Relaxed structures from a DFT study of an adlayer of atomic F on Ni/Si-terminated NiSi(010) (axes b < a < c)

They can include metastable forms and reference structures, such as a clean host or a free molecule. Learned potentials proposed many of the starting structures, and made any amorphous part.

A slab (FNi40Si40), relaxed in rev-vdW-DF2 with the first 32 atoms held:
81
Lattice="11.2008 0 0 -5.6004 10.3126 0 0 0 22.5" pbc="T T F"
Ni 1.742 0.04 6
Ni 7.342 0.04 6
Si -0.473 0.931 6
Si 5.128 0.931 6
Ni 1.058 2.618 6
Ni 6.659 2.618 6
Si 3.273 3.509 6
Si 8.873 3.509 6
Ni 1.742 5.196 6
Ni 7.343 5.196 6
Si -0.473 6.087 6
Si 5.128 6.087 6
Ni 1.058 7.774 6
Ni 6.659 7.774 6
Si -2.328 8.666 6
Si 3.273 8.666 6
Si 2.328 1.647 7.682
Si 7.928 1.647 7.682
Ni -1.058 2.538 7.682
Ni 4.542 2.538 7.682
Si 0.473 4.225 7.682
Si 6.073 4.225 7.682
Ni -1.742 5.117 7.682
Ni 3.858 5.117 7.682
Si -3.273 6.803 7.682
Si 2.328 6.803 7.682
Ni -1.058 7.695 7.682
Ni 4.542 7.695 7.682
Si 0.473 9.382 7.682
Si 6.073 9.382 7.682
Ni -1.742 10.273 7.682
Ni 3.858 10.273 7.682
Ni 7.359 0.043 9.342
Ni 1.741 0.051 9.348
Si -0.464 0.934 9.341
Si 5.146 0.941 9.341
Ni 1.057 2.628 9.35
Si 8.851 3.513 9.343
Si -0.44 6.097 9.33
Si -2.337 8.684 9.335
Ni 6.65 2.635 9.357
Si 3.271 3.521 9.357
Ni 1.755 5.206 9.362
Ni 7.326 5.207 9.393
Si 5.114 6.105 9.37
Ni 1.076 7.788 9.357
Ni 6.646 7.785 9.368
Si 3.288 8.653 9.377
Si 2.324 1.627 11.034
Si 7.93 1.634 11.031
Ni -1.081 2.528 11.002
Ni 4.518 2.538 11.031
Si 0.442 4.213 11.021
Ni -1.715 5.125 10.978
Si -3.207 6.837 11.002
Ni -1.045 7.719 10.975
Si 0.48 9.401 11.025
Si 6.05 9.38 11.033
Ni -1.714 10.288 11.006
Ni 3.866 10.277 11.016
Si 6.037 4.214 11.063
Ni 3.879 5.131 11.068
Si 2.326 6.799 11.069
Ni 4.516 7.685 11.134
Ni 7.391 5.252 12.484
Ni 6.736 7.832 12.54
Ni 1.745 0.05 12.566
Ni 7.322 0.092 12.598
Ni 1.018 2.629 12.562
Ni 6.675 2.65 12.576
Si 3.12 3.48 12.612
Si 8.806 3.494 12.639
Ni 1.682 5.219 12.562
Si -0.431 6.087 12.642
Ni 1.029 7.832 12.58
Si -0.408 0.883 12.671
Si 5.191 0.921 12.672
Si 5.266 6.102 12.726
Si -2.331 8.659 12.676
Si 3.164 8.686 12.692
F 4.608 5.892 14.202

A slab (FNi40Si40), relaxed in rev-vdW-DF2 with the first 32 atoms held:
81
Lattice="11.2008 0 0 -5.6004 10.3126 0 0 0 22.5" pbc="T T F"
Ni 1.742 0.04 6
Ni 7.342 0.04 6
Si -0.473 0.931 6
Si 5.128 0.931 6
Ni 1.058 2.618 6
Ni 6.659 2.618 6
Si 3.273 3.509 6
Si 8.873 3.509 6
Ni 1.742 5.196 6
Ni 7.343 5.196 6
Si -0.473 6.087 6
Si 5.128 6.087 6
Ni 1.058 7.774 6
Ni 6.659 7.774 6
Si -2.328 8.666 6
Si 3.273 8.666 6
Si 2.328 1.647 7.682
Si 7.928 1.647 7.682
Ni -1.058 2.538 7.682
Ni 4.542 2.538 7.682
Si 0.473 4.225 7.682
Si 6.073 4.225 7.682
Ni -1.742 5.117 7.682
Ni 3.858 5.117 7.682
Si -3.273 6.803 7.682
Si 2.328 6.803 7.682
Ni -1.058 7.695 7.682
Ni 4.542 7.695 7.682
Si 0.473 9.382 7.682
Si 6.073 9.382 7.682
Ni -1.742 10.273 7.682
Ni 3.858 10.273 7.682
Ni 7.348 0.058 9.348
Si 3.236 3.531 9.325
Si 5.161 6.077 9.319
Ni 1.05 7.79 9.344
Ni 6.669 7.787 9.337
Si 3.243 8.683 9.324
Ni 1.745 0.053 9.359
Si -0.481 0.948 9.364
Si 5.146 0.917 9.353
Ni 1.048 2.63 9.37
Ni 6.669 2.622 9.378
Si 8.877 3.512 9.364
Ni 1.726 5.221 9.376
Ni 7.359 5.199 9.355
Si -0.475 6.101 9.357
Si -2.329 8.676 9.352
Ni 4.535 2.565 10.947
Ni 4.545 7.694 10.907
Si 2.364 1.633 11.037
Si 6.05 4.253 11.023
Ni 3.865 5.146 10.992
Si -3.288 6.801 11.046
Ni -1.072 7.699 11.047
Si 0.507 9.349 11.041
Si 6.059 9.377 11.016
Ni 3.853 10.272 11.039
Si 7.904 1.601 11.103
Ni -1.098 2.545 11.068
Si 0.46 4.215 11.06
Ni -1.724 5.143 11.053
Si 2.325 6.852 11.064
Ni -1.696 10.254 11.064
Ni 1.738 0.061 12.56
Si 5.166 0.999 12.634
Ni 1.087 2.636 12.567
Ni 6.617 2.688 12.575
Si 3.231 3.476 12.646
Ni 1.78 5.223 12.566
Ni 7.285 5.255 12.59
Si -0.327 6.107 12.649
Ni 6.599 7.812 12.575
Ni 7.34 0.025 12.678
Si -0.381 0.904 12.661
Si 8.743 3.529 12.656
Si 5.133 6.085 12.67
Ni 1.169 7.841 12.732
Si -2.458 8.613 12.667
Si 3.405 8.603 12.691
F 0.819 9.199 14.125

A slab (F4Ni40Si40), relaxed in rev-vdW-DF2 with the first 32 atoms held:
84
Lattice="11.2008 0 0 -5.6004 10.3126 0 0 0 22.5" pbc="T T F"
Ni 1.742 0.04 6
Ni 7.342 0.04 6
Si -0.473 0.931 6
Si 5.128 0.931 6
Ni 1.058 2.618 6
Ni 6.659 2.618 6
Si 3.273 3.509 6
Si 8.873 3.509 6
Ni 1.742 5.196 6
Ni 7.343 5.196 6
Si -0.473 6.087 6
Si 5.128 6.087 6
Ni 1.058 7.774 6
Ni 6.659 7.774 6
Si -2.328 8.666 6
Si 3.273 8.666 6
Si 2.328 1.647 7.682
Si 7.928 1.647 7.682
Ni -1.058 2.538 7.682
Ni 4.542 2.538 7.682
Si 0.473 4.225 7.682
Si 6.073 4.225 7.682
Ni -1.742 5.117 7.682
Ni 3.858 5.117 7.682
Si -3.273 6.803 7.682
Si 2.328 6.803 7.682
Ni -1.058 7.695 7.682
Ni 4.542 7.695 7.682
Si 0.473 9.382 7.682
Si 6.073 9.382 7.682
Ni -1.742 10.273 7.682
Ni 3.858 10.273 7.682
Si -0.474 0.949 9.347
Ni 6.643 2.624 9.345
Si 8.838 3.477 9.334
Ni 1.767 5.2 9.349
Si -0.435 6.123 9.303
Si -2.329 8.694 9.348
Ni 7.348 0.041 9.354
Ni 1.74 0.055 9.39
Si 5.131 0.928 9.362
Ni 1.068 2.629 9.379
Si 3.295 3.529 9.353
Ni 7.323 5.201 9.367
Si 5.114 6.086 9.372
Ni 1.072 7.795 9.351
Ni 6.642 7.788 9.374
Si 3.283 8.662 9.366
Si 0.378 4.24 10.948
Ni -1.757 5.125 10.865
Si 2.423 1.667 11.011
Si 7.933 1.664 11.031
Ni 4.555 2.557 11.036
Si 6.066 4.222 11.05
Si -3.211 6.842 10.978
Si 2.366 6.766 11.017
Ni -1.077 7.702 11.019
Si 0.463 9.367 11.028
Si 5.975 9.39 11.004
Ni 3.849 10.287 11.023
Ni -1.109 2.52 11.052
Ni 3.908 5.097 11.121
Ni 4.519 7.66 11.087
Ni -1.693 10.268 11.085
Ni 1.712 0.092 12.419
Ni 1.047 2.67 12.406
Ni 7.348 0.07 12.532
Ni 1.661 5.19 12.466
Ni 7.385 5.293 12.474
Ni 1.028 7.735 12.493
Ni 6.704 7.85 12.454
Si 5.301 0.973 12.591
Ni 6.743 2.712 12.585
Si -0.465 6.001 12.601
Si 3.115 8.629 12.597
Si -0.395 0.946 12.68
Si 3.157 3.509 12.703
Si 8.872 3.611 12.664
Si 5.254 6.129 12.739
Si -2.397 8.702 12.704
F 10.173 0.793 14.169
F 3.786 3.248 14.176
F 4.614 6.029 14.226
F -1.746 8.585 14.188

A slab (F4Ni40Si40), relaxed in rev-vdW-DF2 with the first 32 atoms held:
84
Lattice="11.2008 0 0 -5.6004 10.3126 0 0 0 22.5" pbc="T T F"
Ni 1.742 0.04 6
Ni 7.342 0.04 6
Si -0.473 0.931 6
Si 5.128 0.931 6
Ni 1.058 2.618 6
Ni 6.659 2.618 6
Si 3.273 3.509 6
Si 8.873 3.509 6
Ni 1.742 5.196 6
Ni 7.343 5.196 6
Si -0.473 6.087 6
Si 5.128 6.087 6
Ni 1.058 7.774 6
Ni 6.659 7.774 6
Si -2.328 8.666 6
Si 3.273 8.666 6
Si 2.328 1.647 7.682
Si 7.928 1.647 7.682
Ni -1.058 2.538 7.682
Ni 4.542 2.538 7.682
Si 0.473 4.225 7.682
Si 6.073 4.225 7.682
Ni -1.742 5.117 7.682
Ni 3.858 5.117 7.682
Si -3.273 6.803 7.682
Si 2.328 6.803 7.682
Ni -1.058 7.695 7.682
Ni 4.542 7.695 7.682
Si 0.473 9.382 7.682
Si 6.073 9.382 7.682
Ni -1.742 10.273 7.682
Ni 3.858 10.273 7.682
Si -0.47 0.963 9.348
Si 3.265 3.482 9.341
Ni 1.735 5.192 9.326
Si 5.179 6.101 9.297
Ni 1.024 7.783 9.332
Si 3.226 8.692 9.315
Ni 1.748 0.051 9.382
Ni 7.325 0.061 9.395
Si 5.123 0.932 9.366
Ni 1.058 2.63 9.366
Ni 6.669 2.625 9.385
Si 8.906 3.514 9.376
Ni 7.374 5.197 9.356
Si -0.486 6.076 9.364
Ni 6.681 7.798 9.38
Si -2.321 8.682 9.353
Ni 3.847 5.132 10.883
Ni 4.505 7.689 10.912
Si 2.401 1.653 11.017
Si 7.994 1.681 11.037
Si 0.478 4.218 11.033
Si 5.997 4.251 10.968
Si -3.224 6.785 11.037
Si 2.337 6.808 10.961
Ni -1.077 7.682 11.034
Si 0.426 9.357 11.045
Si 5.992 9.4 11
Ni 3.88 10.294 11.007
Ni -1.069 2.549 11.123
Ni 4.54 2.516 11.061
Ni -1.709 5.101 11.116
Ni -1.707 10.248 11.09
Ni 1.713 0.075 12.447
Ni 6.581 7.783 12.429
Ni 7.354 0.082 12.458
Ni 1.155 2.678 12.522
Ni 6.666 2.714 12.47
Ni 1.812 5.244 12.528
Ni 7.234 5.246 12.503
Ni 1.109 7.796 12.535
Si -0.307 6.081 12.62
Si 5.081 6.065 12.621
Si 3.198 8.639 12.557
Si 5.247 0.948 12.707
Si -0.361 0.961 12.689
Si 3.287 3.56 12.661
Si -2.486 8.639 12.68
Si 8.77 3.572 12.755
F 10.176 0.744 14.155
F 4.594 0.847 14.189
F -1.789 3.486 14.242
F -1.855 8.379 14.153

A slab (F4Ni40Si40), relaxed in rev-vdW-DF2 with the first 32 atoms held:
84
Lattice="11.2008 0 0 -5.6004 10.3126 0 0 0 22.5" pbc="T T F"
Ni 1.742 0.04 6
Ni 7.342 0.04 6
Si -0.473 0.931 6
Si 5.128 0.931 6
Ni 1.058 2.618 6
Ni 6.659 2.618 6
Si 3.273 3.509 6
Si 8.873 3.509 6
Ni 1.742 5.196 6
Ni 7.343 5.196 6
Si -0.473 6.087 6
Si 5.128 6.087 6
Ni 1.058 7.774 6
Ni 6.659 7.774 6
Si -2.328 8.666 6
Si 3.273 8.666 6
Si 2.328 1.647 7.682
Si 7.928 1.647 7.682
Ni -1.058 2.538 7.682
Ni 4.542 2.538 7.682
Si 0.473 4.225 7.682
Si 6.073 4.225 7.682
Ni -1.742 5.117 7.682
Ni 3.858 5.117 7.682
Si -3.273 6.803 7.682
Si 2.328 6.803 7.682
Ni -1.058 7.695 7.682
Ni 4.542 7.695 7.682
Si 0.473 9.382 7.682
Si 6.073 9.382 7.682
Ni -1.742 10.273 7.682
Ni 3.858 10.273 7.682
Ni 1.78 0.037 9.346
Si -0.409 0.942 9.277
Ni 1.078 2.639 9.347
Ni 6.622 2.623 9.347
Si 8.844 3.542 9.322
Si -0.462 6.111 9.347
Si 5.139 6.106 9.341
Si 3.247 8.636 9.333
Ni 7.314 0.039 9.364
Si 5.096 0.925 9.376
Si 3.283 3.502 9.37
Ni 1.747 5.205 9.386
Ni 7.333 5.22 9.394
Ni 1.046 7.79 9.362
Ni 6.679 7.787 9.388
Si -2.287 8.671 9.381
Ni 3.856 10.287 10.848
Si 7.978 1.674 10.936
Ni -1.06 2.526 10.909
Si 2.333 1.599 11.033
Si 0.424 4.223 11.017
Si 5.993 4.207 11.016
Ni -1.694 5.135 11.013
Ni 3.875 5.121 11.012
Si -3.195 6.832 11.043
Si 2.38 6.84 11.018
Ni 4.523 7.682 11.049
Si 5.995 9.415 10.96
Ni 4.513 2.498 11.106
Ni -1.06 7.696 11.123
Si 0.443 9.378 11.059
Ni -1.709 10.258 11.14
Ni 1.745 5.246 12.446
Ni 7.355 5.203 12.417
Ni 6.637 7.854 12.448
Ni 1.611 0.071 12.519
Ni 7.402 0.126 12.457
Ni 0.971 2.6 12.501
Ni 6.728 2.657 12.479
Si 3.08 3.483 12.577
Si 8.831 3.474 12.563
Ni 1.176 7.872 12.561
Si 10.651 0.863 12.655
Si -0.326 6.126 12.692
Si 5.247 6.079 12.666
Si -2.462 8.706 12.74
Si 3.315 8.78 12.669
Si 5.258 0.96 12.751
F 4.591 5.898 14.142
F 4.628 0.88 14.242
F -0.986 5.871 14.152
F -1.841 8.53 14.223

A slab (F4Ni40Si40), relaxed in rev-vdW-DF2 with the first 32 atoms held:
84
Lattice="11.2008 0 0 -5.6004 10.3126 0 0 0 22.5" pbc="T T F"
Ni 1.742 0.04 6
Ni 7.342 0.04 6
Si -0.473 0.931 6
Si 5.128 0.931 6
Ni 1.058 2.618 6
Ni 6.659 2.618 6
Si 3.273 3.509 6
Si 8.873 3.509 6
Ni 1.742 5.196 6
Ni 7.343 5.196 6
Si -0.473 6.087 6
Si 5.128 6.087 6
Ni 1.058 7.774 6
Ni 6.659 7.774 6
Si -2.328 8.666 6
Si 3.273 8.666 6
Si 2.328 1.647 7.682
Si 7.928 1.647 7.682
Ni -1.058 2.538 7.682
Ni 4.542 2.538 7.682
Si 0.473 4.225 7.682
Si 6.073 4.225 7.682
Ni -1.742 5.117 7.682
Ni 3.858 5.117 7.682
Si -3.273 6.803 7.682
Si 2.328 6.803 7.682
Ni -1.058 7.695 7.682
Ni 4.542 7.695 7.682
Si 0.473 9.382 7.682
Si 6.073 9.382 7.682
Ni -1.742 10.273 7.682
Ni 3.858 10.273 7.682
Si -0.414 0.936 9.291
Ni 6.613 2.624 9.345
Si 8.805 3.522 9.285
Ni 1.78 5.194 9.346
Si -0.435 6.125 9.311
Ni 7.319 0.041 9.38
Ni 1.77 0.051 9.361
Si 5.098 0.929 9.382
Ni 1.101 2.633 9.371
Si 3.315 3.505 9.384
Ni 7.308 5.216 9.383
Si 5.106 6.081 9.376
Ni 1.064 7.798 9.364
Ni 6.651 7.783 9.378
Si 3.259 8.639 9.35
Si -2.316 8.689 9.355
Ni -1.075 2.547 10.864
Si 0.413 4.249 10.942
Ni -1.734 5.128 10.891
Ni 3.855 10.289 10.892
Si 7.979 1.699 10.955
Si -3.208 6.836 11.003
Si 2.373 6.772 11.023
Ni -1.075 7.714 11.036
Si 5.986 9.401 10.972
Si 2.373 1.633 11.068
Ni 4.523 2.51 11.141
Si 6.032 4.192 11.06
Ni 3.889 5.079 11.127
Ni 4.521 7.658 11.071
Si 0.446 9.387 11.068
Ni -1.704 10.268 11.133
Ni 0.955 2.659 12.437
Ni 7.409 5.227 12.445
Ni 6.658 7.842 12.436
Ni 1.622 0.081 12.504
Ni 7.43 0.126 12.46
Ni 6.803 2.68 12.546
Ni 1.664 5.209 12.485
Ni 1.08 7.781 12.509
Si 10.682 0.938 12.604
Si 8.943 3.522 12.626
Si -0.426 6.043 12.581
Si 3.196 8.684 12.611
Si 5.312 0.966 12.738
Si 3.104 3.497 12.735
Si 5.271 6.087 12.723
Si -2.458 8.694 12.711
F 4.704 0.738 14.218
F 3.701 3.313 14.225
F 4.647 5.997 14.216
F -1.825 8.424 14.18

A slab (F8Ni40Si40), relaxed in rev-vdW-DF2 with the first 32 atoms held:
88
Lattice="11.2008 0 0 -5.6004 10.3126 0 0 0 22.5" pbc="T T F"
Ni 1.742 0.04 6
Ni 7.342 0.04 6
Si -0.473 0.931 6
Si 5.128 0.931 6
Ni 1.058 2.618 6
Ni 6.659 2.618 6
Si 3.273 3.509 6
Si 8.873 3.509 6
Ni 1.742 5.196 6
Ni 7.343 5.196 6
Si -0.473 6.087 6
Si 5.128 6.087 6
Ni 1.058 7.774 6
Ni 6.659 7.774 6
Si -2.328 8.666 6
Si 3.273 8.666 6
Si 2.328 1.647 7.682
Si 7.928 1.647 7.682
Ni -1.058 2.538 7.682
Ni 4.542 2.538 7.682
Si 0.473 4.225 7.682
Si 6.073 4.225 7.682
Ni -1.742 5.117 7.682
Ni 3.858 5.117 7.682
Si -3.273 6.803 7.682
Si 2.328 6.803 7.682
Ni -1.058 7.695 7.682
Ni 4.542 7.695 7.682
Si 0.473 9.382 7.682
Si 6.073 9.382 7.682
Ni -1.742 10.273 7.682
Ni 3.858 10.273 7.682
Si -0.471 0.938 9.35
Si 5.128 0.938 9.35
Si 3.272 3.512 9.349
Si 8.872 3.511 9.349
Si -0.472 6.094 9.35
Si 5.129 6.094 9.35
Si -2.329 8.668 9.349
Si 3.272 8.668 9.349
Ni 1.744 0.044 9.366
Ni 7.345 0.044 9.367
Ni 1.055 2.628 9.365
Ni 6.656 2.628 9.366
Ni 1.744 5.2 9.366
Ni 7.345 5.2 9.367
Ni 1.055 7.784 9.365
Ni 6.655 7.785 9.365
Si 2.409 1.654 10.987
Si 8.009 1.654 10.987
Ni -1.081 2.519 11.049
Ni 4.52 2.52 11.048
Si 0.384 4.234 10.99
Si 5.985 4.234 10.99
Ni -1.723 5.101 11.044
Ni 3.878 5.101 11.045
Si -3.192 6.81 10.987
Si 2.409 6.811 10.987
Ni -1.081 7.676 11.048
Ni 4.52 7.676 11.049
Si 0.384 9.391 10.99
Si 5.985 9.39 10.991
Ni -1.723 10.257 11.045
Ni 3.878 10.257 11.044
Ni 1.714 0.086 12.405
Ni 7.314 0.086 12.405
Ni 1.087 2.67 12.404
Ni 6.688 2.669 12.404
Ni 1.714 5.242 12.404
Ni 7.314 5.242 12.404
Ni 1.087 7.826 12.404
Ni 6.688 7.826 12.404
Si -0.374 0.957 12.672
Si 5.226 0.957 12.673
Si 3.178 3.533 12.679
Si 8.778 3.532 12.679
Si -0.374 6.113 12.672
Si 5.226 6.113 12.672
Si -2.422 8.69 12.679
Si 3.178 8.689 12.679
F 4.627 0.827 14.163
F 10.226 0.827 14.162
F -1.823 3.405 14.169
F 3.777 3.404 14.169
F -0.974 5.982 14.162
F 4.626 5.984 14.162
F -1.822 8.561 14.169
F 3.776 8.561 14.17

A slab (F8Ni40Si40), relaxed in rev-vdW-DF2 with the first 32 atoms held:
88
Lattice="11.2008 0 0 -5.6004 10.3126 0 0 0 22.5" pbc="T T F"
Ni 1.742 0.04 6
Ni 7.342 0.04 6
Si -0.473 0.931 6
Si 5.128 0.931 6
Ni 1.058 2.618 6
Ni 6.659 2.618 6
Si 3.273 3.509 6
Si 8.873 3.509 6
Ni 1.742 5.196 6
Ni 7.343 5.196 6
Si -0.473 6.087 6
Si 5.128 6.087 6
Ni 1.058 7.774 6
Ni 6.659 7.774 6
Si -2.328 8.666 6
Si 3.273 8.666 6
Si 2.328 1.647 7.682
Si 7.928 1.647 7.682
Ni -1.058 2.538 7.682
Ni 4.542 2.538 7.682
Si 0.473 4.225 7.682
Si 6.073 4.225 7.682
Ni -1.742 5.117 7.682
Ni 3.858 5.117 7.682
Si -3.273 6.803 7.682
Si 2.328 6.803 7.682
Ni -1.058 7.695 7.682
Ni 4.542 7.695 7.682
Si 0.473 9.382 7.682
Si 6.073 9.382 7.682
Ni -1.742 10.273 7.682
Ni 3.858 10.273 7.682
Si -0.422 0.954 9.293
Ni 7.351 5.202 9.349
Si 5.136 6.082 9.342
Si 3.23 8.672 9.321
Ni 1.773 0.045 9.359
Ni 7.331 0.066 9.385
Si 5.134 0.944 9.35
Ni 1.091 2.642 9.351
Ni 6.659 2.644 9.367
Si 3.285 3.524 9.353
Si 8.886 3.54 9.369
Ni 1.713 5.19 9.375
Si -0.534 6.071 9.406
Ni 1.02 7.766 9.35
Ni 6.667 7.773 9.368
Si -2.311 8.65 9.368
Si 2.386 6.793 10.945
Si 5.992 9.403 10.939
Ni 3.878 10.306 10.929
Si 2.443 1.668 10.983
Si 8.03 1.732 10.995
Ni -1.048 2.465 10.959
Si 0.346 4.214 11.01
Si 6.004 4.271 11
Ni 3.88 5.109 11.046
Si -3.216 6.782 11.023
Ni 4.522 7.694 10.98
Si 0.392 9.377 11.005
Ni -1.702 10.254 11.048
Ni 4.554 2.537 11.054
Ni -1.086 7.656 11.097
Ni -1.783 5.033 11.216
Ni 1.734 0.074 12.362
Ni 7.354 0.119 12.374
Ni 1.1 2.645 12.407
Ni 6.741 2.719 12.444
Ni 1.725 5.227 12.379
Ni 1.095 7.799 12.422
Ni 6.648 7.869 12.403
Ni 7.158 5.346 12.513
Si 3.151 8.7 12.479
Si -0.352 0.903 12.619
Si 5.266 0.983 12.659
Si 3.198 3.537 12.679
Si -0.361 6.072 12.726
Si 5.093 6.206 12.698
Si -2.433 8.684 12.698
Si 8.649 3.756 13.178
F -1.337 3.084 14.016
F 10.233 0.503 14.065
F 4.656 0.839 14.145
F 3.834 3.466 14.162
F 4.424 6.243 14.174
F -1.849 8.536 14.192
F -0.811 5.967 14.271
F 8.052 4.642 14.466

A slab (F9Ni40Si40), relaxed in rev-vdW-DF2 with the first 32 atoms held:
89
Lattice="11.2008 0 0 -5.6004 10.3126 0 0 0 22.5" pbc="T T F"
Ni 1.742 0.04 6
Ni 7.342 0.04 6
Si -0.473 0.931 6
Si 5.128 0.931 6
Ni 1.058 2.618 6
Ni 6.659 2.618 6
Si 3.273 3.509 6
Si 8.873 3.509 6
Ni 1.742 5.196 6
Ni 7.343 5.196 6
Si -0.473 6.087 6
Si 5.128 6.087 6
Ni 1.058 7.774 6
Ni 6.659 7.774 6
Si -2.328 8.666 6
Si 3.273 8.666 6
Si 2.328 1.647 7.682
Si 7.928 1.647 7.682
Ni -1.058 2.538 7.682
Ni 4.542 2.538 7.682
Si 0.473 4.225 7.682
Si 6.073 4.225 7.682
Ni -1.742 5.117 7.682
Ni 3.858 5.117 7.682
Si -3.273 6.803 7.682
Si 2.328 6.803 7.682
Ni -1.058 7.695 7.682
Ni 4.542 7.695 7.682
Si 0.473 9.382 7.682
Si 6.073 9.382 7.682
Ni -1.742 10.273 7.682
Ni 3.858 10.273 7.682
Si -0.451 0.903 9.334
Si 3.287 3.535 9.348
Si 8.838 3.541 9.301
Si -2.318 8.652 9.35
Si 3.264 8.669 9.341
Ni 1.755 0.024 9.394
Ni 7.318 0.046 9.351
Si 5.122 0.951 9.352
Ni 1.07 2.63 9.354
Ni 6.662 2.634 9.393
Ni 1.751 5.213 9.372
Ni 7.331 5.218 9.374
Si -0.458 6.095 9.353
Si 5.115 6.105 9.358
Ni 1.056 7.792 9.376
Ni 6.656 7.782 9.373
Ni -1.044 2.536 10.832
Si 2.411 1.678 10.927
Si 8.086 1.636 10.976
Si 0.434 4.226 11.011
Si 5.973 4.252 11.003
Ni -1.69 5.1 11.041
Si -3.186 6.811 11.003
Si 2.386 6.815 11.015
Si 0.383 9.4 11
Si 5.935 9.402 10.984
Ni 3.868 10.199 10.971
Ni -1.725 10.264 11.031
Ni 4.493 2.538 11.084
Ni 3.868 5.119 11.069
Ni -1.081 7.68 11.073
Ni 4.504 7.671 11.073
Ni 1.735 0.084 12.335
Ni 7.336 0.098 12.387
Ni 6.718 2.666 12.356
Ni 7.351 5.223 12.408
Ni 1.092 7.849 12.444
Ni 6.692 7.86 12.408
Ni 1.073 2.558 12.452
Ni 1.704 5.257 12.462
Si 8.825 3.479 12.575
Si 5.249 0.969 12.663
Si 3.148 3.55 12.7
Si -0.381 6.126 12.692
Si 5.262 6.12 12.682
Si -2.416 8.72 12.701
Si 3.2 8.737 12.7
F -1.57 3.165 13.943
F 4.671 0.827 14.159
Si 0.946 0.975 14.166
F 3.736 3.391 14.191
F -1.023 5.939 14.162
F 4.666 5.977 14.174
F -1.814 8.567 14.189
F 3.845 8.627 14.173
F 10.693 0.745 14.774
F 1.889 1.104 15.442

A slab (F9Ni40Si40), relaxed in rev-vdW-DF2 with the first 32 atoms held:
89
Lattice="11.2008 0 0 -5.6004 10.3126 0 0 0 22.5" pbc="T T F"
Ni 1.742 0.04 6
Ni 7.342 0.04 6
Si -0.473 0.931 6
Si 5.128 0.931 6
Ni 1.058 2.618 6
Ni 6.659 2.618 6
Si 3.273 3.509 6
Si 8.873 3.509 6
Ni 1.742 5.196 6
Ni 7.343 5.196 6
Si -0.473 6.087 6
Si 5.128 6.087 6
Ni 1.058 7.774 6
Ni 6.659 7.774 6
Si -2.328 8.666 6
Si 3.273 8.666 6
Si 2.328 1.647 7.682
Si 7.928 1.647 7.682
Ni -1.058 2.538 7.682
Ni 4.542 2.538 7.682
Si 0.473 4.225 7.682
Si 6.073 4.225 7.682
Ni -1.742 5.117 7.682
Ni 3.858 5.117 7.682
Si -3.273 6.803 7.682
Si 2.328 6.803 7.682
Ni -1.058 7.695 7.682
Ni 4.542 7.695 7.682
Si 0.473 9.382 7.682
Si 6.073 9.382 7.682
Ni -1.742 10.273 7.682
Ni 3.858 10.273 7.682
Si 5.123 0.947 9.338
Ni 6.645 2.64 9.327
Si 5.14 6.083 9.35
Si -2.345 8.664 9.345
Ni 7.345 0.041 9.357
Ni 1.741 0.057 9.369
Si -0.486 0.964 9.363
Ni 1.064 2.633 9.377
Si 3.302 3.523 9.364
Si 8.889 3.517 9.375
Ni 1.744 5.191 9.37
Ni 7.357 5.201 9.369
Si -0.483 6.083 9.361
Ni 1.057 7.772 9.367
Ni 6.652 7.785 9.37
Si 3.279 8.672 9.354
Si 7.949 1.675 10.942
Si 2.428 1.68 10.992
Si 0.383 4.227 10.988
Si 6.059 4.234 11.03
Si -3.212 6.791 11.005
Si 2.439 6.796 10.971
Ni -1.093 7.67 11.045
Ni 4.538 7.672 11.047
Si 0.362 9.387 10.952
Si 5.975 9.406 10.979
Ni -1.734 10.267 11.034
Ni 4.571 2.529 11.075
Ni -1.72 5.096 11.092
Ni 3.919 5.09 11.063
Ni 3.868 10.283 11.055
Ni -1.149 2.531 11.161
Ni 1.708 0.108 12.389
Ni 7.298 0.068 12.352
Ni 1.092 2.676 12.411
Ni 1.718 5.25 12.397
Ni 1.116 7.846 12.358
Ni 6.69 7.852 12.406
Ni 6.652 2.642 12.507
Ni 7.397 5.195 12.48
Si -0.374 0.947 12.696
Si 5.203 0.901 12.669
Si 3.183 3.543 12.692
Si 5.283 6.111 12.668
Si -0.343 6.181 12.686
Si -2.428 8.713 12.668
Si 3.194 8.697 12.675
Si 9.084 3.602 12.974
F 8.089 2.623 13.957
F 4.64 0.836 14.176
F 10.258 0.826 14.2
F 3.777 3.404 14.183
F -1.012 3.763 14.152
F 4.699 5.961 14.163
F -0.922 6.261 14.187
F 3.791 8.55 14.164
F -1.87 8.658 14.176
